Relaxed surfaces of C5Zr6Pb2 (P-3m1)

Miller indices refer to the conventional cell with roughly a = 3.4 Å, c = 21.5 Å. A slab's termination, or an adsorbate's site, needn't be the most stable one. Unless it was free, the lattice is the bulk crystal's, which may come from another functional.

A (0001) slab (5 C, 2 Pb and 6 Zr atoms), relaxed in r2SCAN:
13
Lattice="3.3613 0 0 -1.6807 2.911 0 0 0 33.3607" pbc="T T F"
Pb 0 0 7.335
Zr 0 1.941 10.055
C 1.681 0.97 11.199
Zr 0 0 12.696
C 0 1.941 13.96
Zr 1.681 0.97 15.349
C 0 0 16.68
Zr 0 1.941 18.011
C 1.681 0.97 19.401
Zr 0 0 20.665
C 0 1.941 22.162
Zr 1.681 0.97 23.305
Pb 0 0 26.025

A (01-12) slab (20 C, 8 Pb and 24 Zr atoms), relaxed in r2SCAN:
52
Lattice="3.3613 0 0 0 22.3224 0 0 0 29.8829" pbc="T T F"
Pb 0 12.196 7.235
Zr 1.681 14.856 7.931
C 0 16.117 8.552
Zr 1.681 17.705 9.303
C 0 19.18 9.748
Pb 1.681 12.534 10.157
Zr 1.681 20.71 10.392
Zr 0 15.349 10.703
C 0 22.286 10.838
Zr 1.681 1.465 11.431
C 1.681 16.746 11.385
C 0 3.104 11.898
Zr 0 18.39 11.982
Zr 1.681 4.55 12.473
C 1.681 19.922 12.5
C 0 6.289 12.95
Zr 0 21.491 13.059
Pb 0 13.39 13.262
Zr 1.681 7.622 13.463
C 1.681 0.746 13.559
Pb 0 10.345 13.572
Zr 1.681 16.087 13.563
Zr 0 2.292 14.111
C 0 17.472 14.196
C 1.681 3.902 14.613
Zr 1.681 19.178 14.705
Zr 0 5.422 15.178
C 0 20.698 15.27
C 1.681 7.128 15.687
Zr 1.681 22.308 15.772
C 0 1.532 16.324
Zr 0 8.513 16.32
Pb 1.681 14.256 16.311
Zr 0 16.978 16.42
Pb 1.681 11.21 16.621
Zr 1.681 3.11 16.824
C 1.681 18.311 16.933
C 0 4.678 17.383
Zr 0 20.05 17.41
Zr 1.681 6.21 17.901
C 1.681 21.496 17.985
Zr 0 0.813 18.452
C 0 7.854 18.497
C 1.681 2.314 19.045
Zr 1.681 9.251 19.18
Zr 0 3.89 19.491
Pb 0 12.066 19.726
C 1.681 5.42 20.135
Zr 0 6.895 20.579
C 1.681 8.483 21.331
Zr 0 9.744 21.952
Pb 1.681 12.404 22.648

A (01-12) slab (30 C, 12 Pb and 36 Zr atoms), relaxed in r2SCAN:
78
Lattice="3.3613 0 0 0 22.3224 0 0 0 35.5033" pbc="T T F"
Pb 0 12.363 6.873
Zr 1.681 14.942 7.792
C 0 16.18 8.461
Zr 1.681 17.745 9.257
C 0 19.193 9.754
Pb 1.681 12.534 9.886
Zr 1.681 20.7 10.434
Zr 0 15.354 10.587
C 0 22.255 10.904
C 1.681 16.73 11.304
Zr 1.681 1.421 11.507
C 0 3.05 11.976
Zr 0 18.35 11.968
Zr 1.681 4.491 12.542
C 1.681 19.878 12.526
C 0 6.226 13.006
Pb 0 13.296 12.954
Zr 0 21.432 13.119
Pb 0 10.254 13.382
Zr 1.681 7.57 13.481
Zr 1.681 16.004 13.473
C 1.681 0.697 13.625
Zr 0 2.229 14.196
C 0 17.395 14.164
C 1.681 3.864 14.679
Zr 1.681 19.082 14.724
Zr 0 5.373 15.243
C 0 20.617 15.303
C 1.681 7.101 15.713
Zr 1.681 22.215 15.85
Pb 1.681 14.126 15.978
Zr 0 8.487 16.299
C 0 1.496 16.379
Pb 1.681 11.138 16.443
Zr 0 16.788 16.355
Zr 1.681 3.064 16.92
C 1.681 18.166 17.008
C 0 4.702 17.439
Zr 0 19.902 17.507
Zr 1.681 6.217 17.996
C 1.681 21.417 18.064
C 0 7.952 18.495
Zr 0 0.732 18.583
C 1.681 2.3 19.124
Zr 1.681 9.33 19.149
Pb 0 14.981 19.06
Zr 1.681 17.632 19.204
Pb 0 11.993 19.525
Zr 0 3.903 19.653
C 0 19.017 19.79
C 1.681 5.501 20.2
Zr 1.681 20.745 20.26
Zr 0 7.037 20.779
C 0 22.255 20.824
Zr 1.681 1.567 21.308
C 1.681 8.724 21.339
C 0 3.099 21.878
Zr 0 10.115 22.031
Zr 0 18.548 22.022
Pb 1.681 15.864 22.121
Zr 1.681 4.687 22.384
Pb 1.681 12.822 22.549
C 1.681 19.893 22.498
C 0 6.241 22.977
Zr 0 21.628 22.962
C 1.681 0.746 23.528
Zr 1.681 7.768 23.535
Zr 0 2.375 23.996
C 0 9.389 24.199
C 1.681 3.863 24.599
Zr 1.681 10.765 24.916
Zr 0 5.418 25.07
Pb 0 13.585 25.617
C 1.681 6.925 25.75
Zr 0 8.374 26.246
C 1.681 9.938 27.042
Zr 0 11.177 27.711
Pb 1.681 13.755 28.631
